Relaxed crystal structures

Li15MnO7N (Pm), relaxed in r2SCAN:
{"group": "Pm", "cell": {"a": 5.182, "b": 6.368, "c": 5.943, "beta": 88}, "sites": [["Li", "1a", 0.011, 0, 0.152], ["Li", "1b", 0.0602, 0.5, 0.1908], ["Li", "2c", 0.5077, 0.2589, 0.661], ["Li", "2c", 1.0384, 0.2659, 0.8914], ["Li", "1a", 0.5648, 0, 0.3064], ["Li", "1b", 0.5247, 0.5, 0.3458], ["Mn", "1a", 0.1576, 0, 0.5925], ["Li", "1b", 0.1448, 0.5, 0.5973], ["Li", "2c", 0.392, 0.2464, 0.0859], ["Li", "2c", 0.8676, 0.2597, 0.4199], ["Li", "1a", 0.6722, 0, 0.8972], ["Li", "1b", 0.6674, 0.5, 0.9285], ["N", "1a", 0.2772, 0, 0.9038], ["O", "1b", 0.2749, 0.5, 0.9188], ["O", "2c", 0.2584, 0.2668, 0.4033], ["O", "2c", 0.7638, 0.2497, 0.1086], ["O", "1a", 0.7614, 0, 0.5664], ["O", "1b", 0.7611, 0.5, 0.5987]]}

Li15GdCO7 (Cm), relaxed in r2SCAN:
{"group": "Cm", "cell": {"a": 10.951, "b": 6.59, "c": 8.383, "beta": 132.31}, "sites": [["Gd", "2a", 0.1035, 0, 0.2425], ["Li", "2a", 0.6553, 0, 0.2275], ["Li", "2a", 0.4486, 0, 0.2627], ["Li", "2a", 0.8902, 0, 0.3095], ["Li", "2a", 0.4202, 0, 0.6418], ["Li", "2a", 0.9516, 0, 0.6349], ["Li", "2a", 0.7434, 0, 0.8784], ["Li", "2a", 0.2424, 0, 0.8928], ["Li", "4b", 0.2277, 0.2963, 0.5364], ["Li", "4b", 0.2107, 0.2474, 0.0619], ["Li", "4b", 0.9209, 0.3165, 0.8894], ["Li", "4b", 0.538, 0.2446, 0.5406], ["O", "2a", 0.0841, 0, 0.9385], ["O", "2a", 0.5964, 0, 0.9535], ["C", "2a", 0.1821, 0, 0.5907], ["O", "2a", 0.6301, 0, 0.5676], ["O", "4b", 0.3112, 0.2768, 0.3971], ["O", "4b", 0.9026, 0.2531, 0.0929]]}

Li14MnO8H (Cm), relaxed in r2SCAN:
{"group": "Cm", "cell": {"a": 10.919, "b": 12.315, "c": 7.056, "beta": 108.75}, "sites": [["Mn", "2a", 0.1221, 0, 0.2355], ["Mn", "2a", 0.5846, 0, 0.3099], ["H", "2a", 0.3012, 0, 0.3583], ["H", "2a", 0.811, 0, 0.39], ["Li", "2a", 0.0641, 0, 0.5652], ["Li", "2a", 0.536, 0, 0.642], ["Li", "2a", 0.327, 0, 0.9743], ["Li", "2a", 0.8261, 0, 1.0202], ["O", "2a", 0.1296, 0, 0.9462], ["O", "2a", 0.6678, 0, 1.0993], ["O", "2a", 0.4032, 0, 0.7567], ["O", "2a", 0.8716, 0, 0.5272], ["Li", "4b", 0.2953, 0.0983, 0.5711], ["Li", "4b", 0.7739, 0.1105, 0.6527], ["Li", "4b", 0.5083, 0.0983, 0.9617], ["Li", "4b", 1.0012, 0.108, 0.8678], ["Li", "4b", 0.2114, 0.1478, 0.0101], ["Li", "4b", 0.7137, 0.1501, 0.0115], ["Li", "4b", 0.4099, 0.1455, 0.35], ["Li", "4b", 0.9166, 0.143, 0.4306], ["O", "4b", 0.0801, 0.1226, 0.3993], ["O", "4b", 0.5928, 0.1194, 0.5096], ["O", "4b", 0.3884, 0.1443, 0.0833], ["O", "4b", 0.853, 0.1292, -0.0712], ["Li", "4b", -0.0184, 0.2168, 0.1243], ["Li", "4b", 0.1689, 0.255, 0.4269], ["Li", "4b", 0.0342, 0.2845, 0.6663], ["Li", "4b", 0.3755, 0.2344, 0.8358], ["O", "4b", 0.0794, 0.2518, 0.9362], ["O", "4b", 0.3502, 0.2433, 0.5397]]}

Li15MnO8 (Pm), relaxed in r2SCAN:
{"group": "Pm", "cell": {"a": 5.388, "b": 6.441, "c": 5.888, "beta": 82.94}, "sites": [["Mn", "1a", -0.0005, 0, 0.0801], ["Li", "1b", -0.0209, 0.5, 0.1429], ["Li", "2c", 0.4361, 0.2025, 0.6855], ["Li", "2c", 0.9818, 0.3067, 0.8167], ["Li", "1a", 0.5025, 0, 0.3316], ["Li", "1b", 0.5433, 0.5, 0.3864], ["Li", "1a", 0.0913, 0, 0.5421], ["Li", "1b", 0.1516, 0.5, 0.5458], ["Li", "2c", 0.3678, 0.2604, 0.1151], ["Li", "2c", 0.853, 0.2469, 0.427], ["Li", "1a", 0.6731, 0, 0.8813], ["Li", "1b", 0.6156, 0.5, 0.9015], ["O", "1a", 0.3411, 0, 0.955], ["O", "1b", 0.2565, 0.5, 0.9097], ["O", "2c", 0.2567, 0.249, 0.4362], ["O", "2c", 0.7593, 0.2634, 0.1016], ["O", "1a", 0.7201, 0, 0.5637], ["O", "1b", 0.7943, 0.5, 0.6054]]}

Li15MnPO7 (P1), relaxed in r2SCAN:
{"group": "P1", "cell": {"a": 5.172, "b": 6.858, "c": 7.593, "alpha": 63.3, "beta": 85.86, "gamma": 88.82}, "sites": [["Li", "1a", 0, 0, 0], ["Li", "1a", 0.0076, 0.5437, 0.7195], ["Li", "1a", 0.0277, 0.2826, 0.3453], ["Li", "1a", 0.0413, 0.6436, 0.9866], ["Li", "1a", 0.1478, 0.8871, 0.4117], ["Li", "1a", 0.1821, 0.2642, 0.6166], ["Li", "1a", 0.3779, 0.9253, 0.7284], ["Li", "1a", 0.4912, 0.8393, 0.0946], ["Li", "1a", 0.5088, 0.6097, 0.5712], ["Li", "1a", 0.5318, 0.3753, 0.3706], ["Li", "1a", 0.6073, 0.0055, 0.3863], ["Li", "1a", 0.6476, 0.6498, 0.851], ["Li", "1a", 0.6709, 0.1627, 0.7944], ["Li", "1a", 0.9108, 0.975, 0.6452], ["Li", "1a", 0.9356, 0.6086, 0.4041], ["Mn", "1a", 0.3273, 0.2972, 0.0016], ["P", "1a", 0.8081, 0.2835, 0.074], ["O", "1a", 0.2928, 0.1026, 0.4714], ["O", "1a", 0.3053, 0.6176, 0.8089], ["O", "1a", 0.3053, 0.646, 0.3542], ["O", "1a", 0.3163, 0.101, 0.871], ["O", "1a", 0.7879, 0.8556, 0.9158], ["O", "1a", 0.8125, 0.7737, 0.549], ["O", "1a", 0.8254, 0.3192, 0.5409]]}

Li15MnO7N (Pm), relaxed in PBE0:
{"group": "Pm", "cell": {"a": 5.186, "b": 6.378, "c": 5.924, "beta": 87.9}, "sites": [["Li", "1a", 0.011, 0, 0.152], ["Li", "1b", 0.0724, 0.5, 0.1986], ["Li", "2c", 0.5082, 0.2641, 0.6674], ["Li", "2c", 0.0421, 0.2649, 0.8972], ["Li", "1a", 0.5785, 0, 0.3054], ["Li", "1b", 0.5254, 0.5, 0.3521], ["Mn", "1a", 0.1655, 0, 0.5914], ["Li", "1b", 0.1442, 0.5, 0.6026], ["Li", "2c", 0.3951, 0.2446, 0.0906], ["Li", "2c", 0.8688, 0.2605, 0.4237], ["Li", "1a", 0.6728, 0, 0.8961], ["Li", "1b", 0.673, 0.5, 0.9356], ["N", "1a", 0.2791, 0, 0.908], ["O", "1b", 0.2778, 0.5, 0.922], ["O", "2c", 0.2601, 0.27, 0.408], ["O", "2c", 0.7659, 0.2479, 0.1118], ["O", "1a", 0.7667, 0, 0.5691], ["O", "1b", 0.7622, 0.5, 0.6034]]}

Li15FeO7N (Cm), relaxed in r2SCAN:
{"group": "Cm", "cell": {"a": 11.91, "b": 6.389, "c": 5.151, "beta": 93.35}, "sites": [["Li", "2a", 0, 0, 0], ["Li", "2a", 0.0875, 0, 0.4772], ["Li", "2a", 0.2068, 0, 0.881], ["Li", "2a", 0.3843, 0, 0.3321], ["Li", "2a", 0.5122, 0, 0.9921], ["Li", "2a", 0.6073, 0, 0.4883], ["Li", "2a", 0.7163, 0, 0.8518], ["Li", "4b", 0.1375, 0.2463, 0.1332], ["Li", "4b", 0.2559, 0.2013, 0.5389], ["Li", "4b", 0.3601, 0.2446, 0.9626], ["Li", "4b", 0.4736, 0.2441, 0.622], ["Fe", "2a", 0.8559, 0, 0.3679], ["O", "2a", 0.2185, 0, 0.2526], ["O", "2a", 0.3751, 0, 0.7346], ["O", "2a", 0.7072, 0, 0.2214], ["O", "4b", 0.13, 0.2487, 0.746], ["O", "4b", 0.4785, 0.2499, 0.2345], ["N", "2a", 0.8765, 0, 0.7275]]}

Li15CrO8 (Cm), relaxed in r2SCAN:
{"group": "Cm", "cell": {"a": 10.488, "b": 6.29, "c": 5.86, "beta": 90.48}, "sites": [["Cr", "2a", 0.0106, 0, 0.1164], ["Li", "2a", 0.5144, 0, 0.1708], ["Li", "2a", 0.2623, 0, 0.3347], ["Li", "2a", 0.7574, 0, 0.3549], ["Li", "2a", 0.0659, 0, 0.5743], ["Li", "2a", 0.5797, 0, 0.578], ["Li", "2a", 0.3217, 0, 0.9336], ["Li", "2a", 0.8123, 0, 0.9051], ["O", "2a", 0.1504, 0, 0.8692], ["O", "2a", 0.6229, 0, 0.9036], ["O", "2a", 0.3857, 0, 0.606], ["O", "2a", 0.877, 0, 0.6044], ["Li", "4b", 0.238, 0.224, 0.6623], ["Li", "4b", 0.9805, 0.2822, 0.8242], ["Li", "4b", 0.182, 0.2572, 0.0758], ["Li", "4b", 0.929, 0.2473, 0.4219], ["O", "4b", 0.1249, 0.2547, 0.403], ["O", "4b", 0.866, 0.2576, 0.1041]]}
